Relaxed crystal structures

CdZn15Si8O40 (P1), relaxed in r2SCAN:
{"group": "P1", "cell": {"a": 9.235, "b": 9.255, "c": 12.251, "alpha": 76.7, "beta": 102.8, "gamma": 66.87}, "sites": [["Cd", "1a", 0.0477, 0.1865, 0.8584], ["Zn", "1a", 0.4749, 0.3118, 0.1601], ["Zn", "1a", 0.3092, 0.4627, 0.8464], ["Zn", "1a", 0.1967, 0.0239, 0.1666], ["Zn", "1a", 0.284, 0.4383, 0.3467], ["Zn", "1a", 0.7106, 0.567, 0.6501], ["Zn", "1a", 0.565, 0.7137, 0.3452], ["Zn", "1a", 0.4378, 0.2837, 0.6556], ["Zn", "1a", 0.5284, 0.6899, 0.845], ["Zn", "1a", 0.965, 0.8146, 0.1504], ["Zn", "1a", 0.8043, 0.9682, 0.8459], ["Zn", "1a", 0.6908, 0.535, 0.1546], ["Zn", "1a", 0.7856, 0.9384, 0.3446], ["Zn", "1a", 0.2153, 0.0583, 0.652], ["Zn", "1a", 0.0626, 0.2174, 0.3461], ["Zn", "1a", 0.9365, 0.7828, 0.6545], ["Si", "1a", 0.4402, 0.0613, 0.3656], ["Si", "1a", 0.0724, 0.4272, 0.6325], ["Si", "1a", 0.6814, 0.3183, 0.8624], ["Si", "1a", 0.3267, 0.6751, 0.1373], ["Si", "1a", 0.9379, 0.5663, 0.3587], ["Si", "1a", 0.5738, 0.9256, 0.6394], ["Si", "1a", 0.184, 0.8068, 0.8629], ["Si", "1a", 0.8282, 0.1765, 0.1376], ["O", "1a", 0.3098, 0.686, 0], ["O", "1a", 0.2068, 0.3038, 0.0216], ["O", "1a", 0.2282, 0.1386, 0.0244], ["O", "1a", 0.3536, 0.3124, 0.0063], ["O", "1a", 0.2771, 0.224, 0.3584], ["O", "1a", 0.9163, 0.5818, 0.6406], ["O", "1a", 0.5552, 0.1166, 0.3008], ["O", "1a", 0.0718, 0.2505, 0.6852], ["O", "1a", 0.3857, 0.9395, 0.3102], ["O", "1a", 0.251, 0.4152, 0.7016], ["O", "1a", 0.5644, 0.9426, 0.5026], ["O", "1a", 0.4354, 0.5641, 0.4989], ["O", "1a", 0.4414, 0.4045, 0.5007], ["O", "1a", 0.596, 0.5553, 0.4983], ["O", "1a", 0.5193, 0.4763, 0.8605], ["O", "1a", 0.1699, 0.8315, 0.1431], ["O", "1a", 0.7892, 0.3837, 0.797], ["O", "1a", 0.3365, 0.4965, 0.2035], ["O", "1a", 0.6272, 0.1995, 0.8023], ["O", "1a", 0.5031, 0.6739, 0.1968], ["O", "1a", 0.8115, 0.196, -0.0013], ["O", "1a", 0.681, 0.8151, 0.0019], ["O", "1a", 0.6877, 0.657, -0.0016], ["O", "1a", 0.8393, 0.8099, -0.0005], ["O", "1a", 0.7751, 0.7271, 0.3532], ["O", "1a", 0.4181, 0.0817, 0.6457], ["O", "1a", 0.0529, 0.6212, 0.294], ["O", "1a", 0.5733, 0.7498, 0.6977], ["O", "1a", 0.8818, 0.447, 0.3007], ["O", "1a", 0.7528, 0.9159, 0.7028], ["O", "1a", 0.0647, 0.4496, 0.4952], ["O", "1a", 0.9368, 0.062, 0.4994], ["O", "1a", 0.9417, 0.9033, 0.4997], ["O", "1a", 0.0971, 0.0535, 0.4978], ["O", "1a", 0.0205, 0.9624, 0.8598], ["O", "1a", 0.6749, 0.3313, 0.147], ["O", "1a", 0.2969, 0.8704, 0.8], ["O", "1a", 0.8322, 0.9987, 0.198], ["O", "1a", 0.13, 0.6912, 0.7995], ["O", "1a", 0.0063, 0.1692, 0.2006]]}

PbZn16Si7O40 (Cm), relaxed in r2SCAN:
{"group": "Cm", "cell": {"a": 10.286, "b": 15.431, "c": 12.281, "beta": 114.35}, "sites": [["Pb", "2a", 0, 0, 0], ["Zn", "4b", 0.0877, 0.1092, 0.7119], ["Zn", "4b", 0.0923, 0.3908, 0.7103], ["Zn", "4b", 0.1034, 0.1449, 0.2207], ["Zn", "4b", 0.1055, 0.3616, 0.2144], ["Zn", "4b", 0.2459, 0.3572, 0.5145], ["Zn", "4b", 0.2473, 0.3842, 0.0198], ["Zn", "4b", 0.2494, 0.1385, 0.5253], ["Zn", "4b", 0.2734, 0.1174, 0.0223], ["Si", "2a", 0.3442, 0, 0.7275], ["Si", "2a", 0.498, 0, 0.004], ["Si", "2a", 0.8282, 0, 0.7151], ["Si", "4b", 0.3529, 0.2465, 0.2321], ["Si", "4b", 0.4834, 0.2504, 0.5056], ["O", "2a", 0.1927, 0, 0.9931], ["O", "2a", 0.2383, 0, 0.3662], ["O", "2a", 0.3756, 0, 0.8682], ["O", "2a", 0.4923, 0, 0.7104], ["O", "2a", 0.6587, 0, 0.0102], ["O", "2a", 0.7429, 0, 0.3712], ["O", "2a", 0.8174, 0, 0.8442], ["O", "2a", 0.9913, 0, 0.7243], ["O", "4b", 0.0104, 0.2547, 0.2315], ["O", "4b", 0.1434, 0.2483, 0.5101], ["O", "4b", 0.1486, 0.3262, 0.8628], ["O", "4b", 0.157, 0.4241, 0.3651], ["O", "4b", 0.1577, 0.0766, 0.3698], ["O", "4b", 0.1589, 0.1735, 0.8667], ["O", "4b", 0.2308, 0.2518, 0.8555], ["O", "4b", 0.2421, 0.413, 0.6524], ["O", "4b", 0.2493, 0.0857, 0.6689], ["O", "4b", 0.2598, 0.3314, 0.1678], ["O", "4b", 0.2632, 0.1597, 0.169], ["O", "4b", 0.3619, 0.2481, 0.368], ["O", "4b", 0.4516, 0.1657, 0.569], ["O", "4b", 0.4522, 0.3376, 0.5653], ["O", "4b", 0.4531, 0.3931, 0.0735], ["O", "4b", 0.4727, 0.0876, 0.0662]]}

CaZn15Si8O40 (P1), relaxed in r2SCAN:
{"group": "P1", "cell": {"a": 9.213, "b": 9.244, "c": 12.23, "alpha": 76.92, "beta": 102.6, "gamma": 66.99}, "sites": [["Ca", "1a", 0.0523, 0.1931, 0.8717], ["Zn", "1a", 0.4711, 0.3074, 0.156], ["Zn", "1a", 0.305, 0.4693, 0.8431], ["Zn", "1a", 0.2021, 0.0134, 0.1773], ["Zn", "1a", 0.2853, 0.4354, 0.347], ["Zn", "1a", 0.7087, 0.5691, 0.649], ["Zn", "1a", 0.5669, 0.7097, 0.346], ["Zn", "1a", 0.4387, 0.2845, 0.6565], ["Zn", "1a", 0.5258, 0.693, 0.8441], ["Zn", "1a", 0.9662, 0.8092, 0.1513], ["Zn", "1a", 0.8055, 0.9709, 0.8482], ["Zn", "1a", 0.6903, 0.5319, 0.1535], ["Zn", "1a", 0.7842, 0.9392, 0.3421], ["Zn", "1a", 0.2131, 0.062, 0.6548], ["Zn", "1a", 0.0618, 0.2163, 0.3482], ["Zn", "1a", 0.9342, 0.7864, 0.6532], ["Si", "1a", 0.4415, 0.0581, 0.3683], ["Si", "1a", 0.0725, 0.4293, 0.6323], ["Si", "1a", 0.6785, 0.322, 0.862], ["Si", "1a", 0.3274, 0.6708, 0.1383], ["Si", "1a", 0.9374, 0.5644, 0.3586], ["Si", "1a", 0.5742, 0.9279, 0.641], ["Si", "1a", 0.1814, 0.8099, 0.8644], ["Si", "1a", 0.8288, 0.1751, 0.1362], ["O", "1a", 0.3076, 0.685, 0], ["O", "1a", 0.2072, 0.2847, 0.0136], ["O", "1a", 0.2626, 0.1062, 0.0445], ["O", "1a", 0.3475, 0.3129, 0.0002], ["O", "1a", 0.2774, 0.2213, 0.3594], ["O", "1a", 0.9157, 0.5839, 0.6406], ["O", "1a", 0.5516, 0.1127, 0.2967], ["O", "1a", 0.0795, 0.2521, 0.6939], ["O", "1a", 0.3877, 0.9294, 0.3218], ["O", "1a", 0.2491, 0.4261, 0.696], ["O", "1a", 0.5696, 0.9481, 0.5045], ["O", "1a", 0.4375, 0.5611, 0.4989], ["O", "1a", 0.4425, 0.4018, 0.5008], ["O", "1a", 0.599, 0.551, 0.4987], ["O", "1a", 0.5181, 0.4774, 0.8644], ["O", "1a", 0.1723, 0.8253, 0.1474], ["O", "1a", 0.7834, 0.3872, 0.7937], ["O", "1a", 0.3367, 0.4917, 0.2025], ["O", "1a", 0.6239, 0.2, 0.8057], ["O", "1a", 0.5037, 0.67, 0.1976], ["O", "1a", 0.8178, 0.2007, -0.0033], ["O", "1a", 0.6822, 0.8125, 0.0034], ["O", "1a", 0.6875, 0.6554, -0.0022], ["O", "1a", 0.8403, 0.8078, -0.0003], ["O", "1a", 0.7755, 0.7262, 0.3528], ["O", "1a", 0.4175, 0.0831, 0.6473], ["O", "1a", 0.0548, 0.6182, 0.2956], ["O", "1a", 0.5707, 0.7528, 0.6963], ["O", "1a", 0.8807, 0.4462, 0.299], ["O", "1a", 0.7533, 0.9167, 0.7061], ["O", "1a", 0.0607, 0.4462, 0.4949], ["O", "1a", 0.9335, 0.0646, 0.4998], ["O", "1a", 0.938, 0.9067, 0.4977], ["O", "1a", 0.0946, 0.0564, 0.5004], ["O", "1a", 0.022, 0.9659, 0.8647], ["O", "1a", 0.6733, 0.3282, 0.1455], ["O", "1a", 0.296, 0.8731, 0.8024], ["O", "1a", 0.8299, 0.9981, 0.1938], ["O", "1a", 0.1263, 0.6964, 0.7984], ["O", "1a", 0.0068, 0.1658, 0.2029]]}

Zn16Si6BPO40 (Cm), no spin, relaxed in r2SCAN:
{"group": "Cm", "cell": {"a": 10.082, "b": 15.339, "c": 12.111, "beta": 114.26}, "sites": [["Si", "2a", 0, 0, 0], ["Zn", "4b", 0.1189, 0.115, 0.7141], ["Zn", "4b", 0.1073, 0.388, 0.714], ["Zn", "4b", 0.1057, 0.141, 0.2023], ["Zn", "4b", 0.1089, 0.3673, 0.2022], ["Zn", "4b", 0.2677, 0.3585, 0.5127], ["Zn", "4b", 0.2518, 0.3935, 0.0188], ["Zn", "4b", 0.2668, 0.135, 0.517], ["Zn", "4b", 0.2801, 0.1054, 0.0186], ["Si", "2a", 0.3691, 0, 0.7377], ["B", "2a", 0.5016, 0, 0.0004], ["P", "2a", 0.8623, 0, 0.7232], ["Si", "4b", 0.3652, 0.2479, 0.2253], ["Si", "4b", 0.5048, 0.2489, 0.5028], ["O", "2a", 0.1597, 0, 1.0009], ["O", "2a", 0.2487, 0, 0.3559], ["O", "2a", 0.3814, 0, 0.8736], ["O", "2a", 0.5231, 0, 0.7231], ["O", "2a", 0.6468, 0, -0.0003], ["O", "2a", 0.7577, 0, 0.3689], ["O", "2a", 0.8762, 0, 0.8552], ["O", "2a", 1.0111, 0, 0.7167], ["O", "4b", 0.0234, 0.2535, 0.2202], ["O", "4b", 0.1698, 0.249, 0.5122], ["O", "4b", 0.1706, 0.3256, 0.8653], ["O", "4b", 0.1706, 0.4238, 0.3642], ["O", "4b", 0.1665, 0.0768, 0.3598], ["O", "4b", 0.1673, 0.1732, 0.8678], ["O", "4b", 0.2538, 0.2489, 0.8662], ["O", "4b", 0.2753, 0.4176, 0.6644], ["O", "4b", 0.2757, 0.0859, 0.6679], ["O", "4b", 0.2769, 0.3363, 0.1673], ["O", "4b", 0.2721, 0.1618, 0.1618], ["O", "4b", 0.3813, 0.2483, 0.3654], ["O", "4b", 0.4752, 0.161, 0.5639], ["O", "4b", 0.4745, 0.3352, 0.5671], ["O", "4b", 0.4631, 0.4133, 0.0568], ["O", "4b", 0.4785, 0.0794, 0.0578]]}

MgZn15Si8O40 (P1), relaxed in r2SCAN:
{"group": "P1", "cell": {"a": 9.211, "b": 9.21, "c": 12.23, "alpha": 76.81, "beta": 103.19, "gamma": 66.92}, "sites": [["Mg", "1a", 0.0337, 0.1889, 0.8466], ["Zn", "1a", 0.465, 0.3113, 0.1531], ["Zn", "1a", 0.3112, 0.4669, 0.8449], ["Zn", "1a", 0.1903, 0.0325, 0.1566], ["Zn", "1a", 0.2846, 0.4378, 0.3459], ["Zn", "1a", 0.7157, 0.5621, 0.6543], ["Zn", "1a", 0.5626, 0.7149, 0.346], ["Zn", "1a", 0.4387, 0.2846, 0.6541], ["Zn", "1a", 0.5327, 0.6899, 0.8455], ["Zn", "1a", 0.9665, 0.811, 0.1543], ["Zn", "1a", 0.812, 0.9665, 0.8465], ["Zn", "1a", 0.6881, 0.5337, 0.1537], ["Zn", "1a", 0.7838, 0.9389, 0.3451], ["Zn", "1a", 0.2156, 0.0635, 0.6547], ["Zn", "1a", 0.0616, 0.216, 0.3463], ["Zn", "1a", 0.9377, 0.7849, 0.6536], ["Si", "1a", 0.4378, 0.0623, 0.3632], ["Si", "1a", 0.0754, 0.4263, 0.637], ["Si", "1a", 0.6859, 0.3142, 0.862], ["Si", "1a", 0.3249, 0.6746, 0.1376], ["Si", "1a", 0.9371, 0.5629, 0.362], ["Si", "1a", 0.5752, 0.9258, 0.6381], ["Si", "1a", 0.186, 0.8129, 0.8626], ["Si", "1a", 0.8249, 0.1753, 0.1372], ["O", "1a", 0.3102, 0.6888, -0.0001], ["O", "1a", 0.1843, 0.3135, -0.0035], ["O", "1a", 0.196, 0.1499, 0.0032], ["O", "1a", 0.3453, 0.307, -0.0014], ["O", "1a", 0.2751, 0.2246, 0.3573], ["O", "1a", 0.9178, 0.5827, 0.6426], ["O", "1a", 0.5528, 0.1193, 0.2995], ["O", "1a", 0.0841, 0.2479, 0.7027], ["O", "1a", 0.3812, 0.9442, 0.303], ["O", "1a", 0.2527, 0.4248, 0.6969], ["O", "1a", 0.5624, 0.9403, 0.5006], ["O", "1a", 0.4365, 0.5638, 0.4999], ["O", "1a", 0.444, 0.4033, 0.4999], ["O", "1a", 0.5968, 0.5564, 0.5002], ["O", "1a", 0.5243, 0.4762, 0.8573], ["O", "1a", 0.1686, 0.8313, 0.1438], ["O", "1a", 0.8027, 0.3687, 0.7992], ["O", "1a", 0.3301, 0.4961, 0.1995], ["O", "1a", 0.6288, 0.1965, 0.8016], ["O", "1a", 0.5033, 0.6696, 0.1995], ["O", "1a", 0.8122, 0.1909, -0.0007], ["O", "1a", 0.6858, 0.8144, 0.0005], ["O", "1a", 0.6924, 0.6545, -0.0004], ["O", "1a", 0.8461, 0.8068, 0.0001], ["O", "1a", 0.775, 0.7254, 0.3565], ["O", "1a", 0.4182, 0.0824, 0.6436], ["O", "1a", 0.0543, 0.6194, 0.3007], ["O", "1a", 0.5799, 0.7475, 0.6997], ["O", "1a", 0.8802, 0.4469, 0.2995], ["O", "1a", 0.7536, 0.9206, 0.7003], ["O", "1a", 0.0598, 0.4386, 0.4994], ["O", "1a", 0.9347, 0.0656, 0.5003], ["O", "1a", 0.942, 0.9056, 0.4994], ["O", "1a", 0.095, 0.0585, 0.5007], ["O", "1a", 0.0253, 0.9757, 0.8579], ["O", "1a", 0.6676, 0.3317, 0.1427], ["O", "1a", 0.3023, 0.8706, 0.8007], ["O", "1a", 0.829, 0.9971, 0.1983], ["O", "1a", 0.1294, 0.6968, 0.8001], ["O", "1a", 0.0033, 0.1691, 0.2005]]}

Zn16Si7CO40 (Cm), relaxed in r2SCAN:
{"group": "Cm", "cell": {"a": 10.08, "b": 15.317, "c": 12.13, "beta": 114.51}, "sites": [["Zn", "4b", 0, 0.1053, 0], ["Zn", "4b", 0.0021, 0.1397, 0.4995], ["Zn", "4b", 0.008, 0.3641, 0.5068], ["Zn", "4b", 0.0187, 0.3908, 0.9989], ["Zn", "4b", 0.3484, 0.3663, 0.188], ["Zn", "4b", 0.3489, 0.1116, 0.6946], ["Zn", "4b", 0.3506, 0.3884, 0.6948], ["Zn", "4b", 0.3543, 0.1397, 0.1911], ["Si", "2a", 0.1144, 0, 0.7097], ["Si", "2a", 0.262, 0, 0.9857], ["Si", "2a", 0.6189, 0, 0.726], ["Si", "4b", 0.1145, 0.247, 0.2066], ["Si", "4b", 0.2507, 0.2496, 0.4843], ["C", "2a", 0.7573, 0, 0.9872], ["O", "2a", 0.1049, 0, 0.9923], ["O", "2a", 0.2441, 0, 0.846], ["O", "2a", 0.3643, 0, 0.3443], ["O", "2a", 0.4542, 0, 0.7171], ["O", "2a", 0.623, 0, 0.9926], ["O", "2a", 0.7459, 0, 0.8657], ["O", "2a", 0.8637, 0, 0.3491], ["O", "2a", 0.9529, 0, 0.708], ["O", "4b", 0.0934, 0.2512, 0.4909], ["O", "4b", 0.1419, 0.0871, 0.6464], ["O", "4b", 0.1447, 0.1596, 0.1453], ["O", "4b", 0.1463, 0.4137, 0.6598], ["O", "4b", 0.1465, 0.3342, 0.146], ["O", "4b", 0.2368, 0.2481, 0.346], ["O", "4b", 0.3352, 0.4249, 0.0404], ["O", "4b", 0.3408, 0.3375, 0.5458], ["O", "4b", 0.3435, 0.163, 0.5477], ["O", "4b", 0.3567, 0.0863, 0.0471], ["O", "4b", 0.3693, 0.2499, 0.8534], ["O", "4b", 0.447, 0.4237, 0.3459], ["O", "4b", 0.4504, 0.0769, 0.3485], ["O", "4b", 0.4496, 0.2539, 0.1981], ["O", "4b", 0.4501, 0.3272, 0.8499], ["O", "4b", 0.4533, 0.1747, 0.8468]]}

HgZn15Si8O40 (P1), relaxed in r2SCAN:
{"group": "P1", "cell": {"a": 9.224, "b": 9.253, "c": 12.288, "alpha": 76.51, "beta": 102.79, "gamma": 66.95}, "sites": [["Hg", "1a", 0.0758, 0.186, 0.8604], ["Zn", "1a", 0.478, 0.3125, 0.1635], ["Zn", "1a", 0.3106, 0.4592, 0.847], ["Zn", "1a", 0.1941, 0.0195, 0.1719], ["Zn", "1a", 0.2833, 0.4385, 0.3469], ["Zn", "1a", 0.7111, 0.5627, 0.6508], ["Zn", "1a", 0.5651, 0.7122, 0.3456], ["Zn", "1a", 0.4388, 0.2806, 0.657], ["Zn", "1a", 0.5311, 0.6853, 0.8449], ["Zn", "1a", 0.9616, 0.8165, 0.1487], ["Zn", "1a", 0.8071, 0.9682, 0.8447], ["Zn", "1a", 0.6909, 0.5367, 0.1545], ["Zn", "1a", 0.7861, 0.9373, 0.3455], ["Zn", "1a", 0.2159, 0.0536, 0.6509], ["Zn", "1a", 0.0618, 0.2178, 0.3465], ["Zn", "1a", 0.9371, 0.7803, 0.6558], ["Si", "1a", 0.4404, 0.0607, 0.3664], ["Si", "1a", 0.0702, 0.4257, 0.6308], ["Si", "1a", 0.6853, 0.3148, 0.8627], ["Si", "1a", 0.3261, 0.6761, 0.1367], ["Si", "1a", 0.9378, 0.5668, 0.3583], ["Si", "1a", 0.5743, 0.9231, 0.6398], ["Si", "1a", 0.1849, 0.8055, 0.8622], ["Si", "1a", 0.827, 0.177, 0.1377], ["O", "1a", 0.3095, 0.6861, 0], ["O", "1a", 0.215, 0.3027, 0.0358], ["O", "1a", 0.2287, 0.1432, 0.033], ["O", "1a", 0.3554, 0.3135, 0.0099], ["O", "1a", 0.2769, 0.2237, 0.3585], ["O", "1a", 0.9155, 0.5809, 0.639], ["O", "1a", 0.5559, 0.1158, 0.302], ["O", "1a", 0.0598, 0.2509, 0.6752], ["O", "1a", 0.3863, 0.9384, 0.3115], ["O", "1a", 0.251, 0.4041, 0.706], ["O", "1a", 0.5645, 0.942, 0.5031], ["O", "1a", 0.4339, 0.5637, 0.499], ["O", "1a", 0.439, 0.4042, 0.5016], ["O", "1a", 0.5948, 0.5543, 0.4983], ["O", "1a", 0.5208, 0.4726, 0.8597], ["O", "1a", 0.1682, 0.8321, 0.1419], ["O", "1a", 0.7927, 0.3806, 0.7975], ["O", "1a", 0.3372, 0.4973, 0.2046], ["O", "1a", 0.6286, 0.1972, 0.8027], ["O", "1a", 0.5021, 0.6763, 0.1959], ["O", "1a", 0.8111, 0.1941, 0.0001], ["O", "1a", 0.6796, 0.8161, -0.0012], ["O", "1a", 0.688, 0.6563, -0.0019], ["O", "1a", 0.8389, 0.8103, -0.0017], ["O", "1a", 0.7746, 0.7267, 0.3531], ["O", "1a", 0.4181, 0.0793, 0.6459], ["O", "1a", 0.0515, 0.6219, 0.2923], ["O", "1a", 0.5735, 0.7471, 0.6972], ["O", "1a", 0.8811, 0.4469, 0.3019], ["O", "1a", 0.7535, 0.913, 0.7034], ["O", "1a", 0.0671, 0.4515, 0.4946], ["O", "1a", 0.9374, 0.0594, 0.4989], ["O", "1a", 0.9422, 0.9005, 0.5005], ["O", "1a", 0.0979, 0.0504, 0.4969], ["O", "1a", 0.0212, 0.9625, 0.8563], ["O", "1a", 0.6752, 0.3329, 0.1471], ["O", "1a", 0.2995, 0.8672, 0.7996], ["O", "1a", 0.8317, 0.9988, 0.199], ["O", "1a", 0.1323, 0.6881, 0.7997], ["O", "1a", 0.0049, 0.1701, 0.2016]]}

Zn16SnSi7O40 (Cm), relaxed in r2SCAN:
{"group": "Cm", "cell": {"a": 10.248, "b": 15.425, "c": 12.293, "beta": 114.43}, "sites": [["Zn", "4b", 0, 0.1099, 0], ["Zn", "4b", 0.0035, 0.3902, 0.999], ["Zn", "4b", 0.0115, 0.1437, 0.5076], ["Zn", "4b", 0.0123, 0.3616, 0.5022], ["Zn", "4b", 0.1567, 0.358, 0.8034], ["Zn", "4b", 0.1567, 0.3843, 0.3089], ["Zn", "4b", 0.1596, 0.1385, 0.8125], ["Zn", "4b", 0.1772, 0.1153, 0.3104], ["Sn", "2a", 0.9026, 0, 0.2891], ["Si", "2a", 0.2556, 0, 0.0165], ["Si", "2a", 0.4048, 0, 0.292], ["Si", "2a", 0.7428, 0, 0.0044], ["Si", "4b", 0.2615, 0.2471, 0.5201], ["Si", "4b", 0.394, 0.2502, 0.7935], ["O", "2a", 0.0892, 0, 0.287], ["O", "2a", 0.1478, 0, 0.6545], ["O", "2a", 0.2815, 0, 0.1561], ["O", "2a", 0.4066, 0, 0.0031], ["O", "2a", 0.5661, 0, 0.2978], ["O", "2a", 0.6514, 0, 0.6582], ["O", "2a", 0.7387, 0, 0.1357], ["O", "2a", 0.9044, 0, 0.0099], ["O", "4b", 0.0546, 0.2487, 0.7981], ["O", "4b", 0.0603, 0.3262, 0.1518], ["O", "4b", 0.0657, 0.424, 0.6534], ["O", "4b", 0.0665, 0.0765, 0.6575], ["O", "4b", 0.0678, 0.1733, 0.1549], ["O", "4b", 0.143, 0.2511, 0.1467], ["O", "4b", 0.1549, 0.4131, 0.9428], ["O", "4b", 0.1616, 0.086, 0.9567], ["O", "4b", 0.1683, 0.3323, 0.4564], ["O", "4b", 0.1715, 0.1604, 0.4572], ["O", "4b", 0.2717, 0.2484, 0.6561], ["O", "4b", 0.3629, 0.1651, 0.8566], ["O", "4b", 0.3633, 0.3372, 0.8536], ["O", "4b", 0.3633, 0.3978, 0.3609], ["O", "4b", 0.3785, 0.0873, 0.3542], ["O", "4b", 0.419, 0.2463, 0.5184]]}
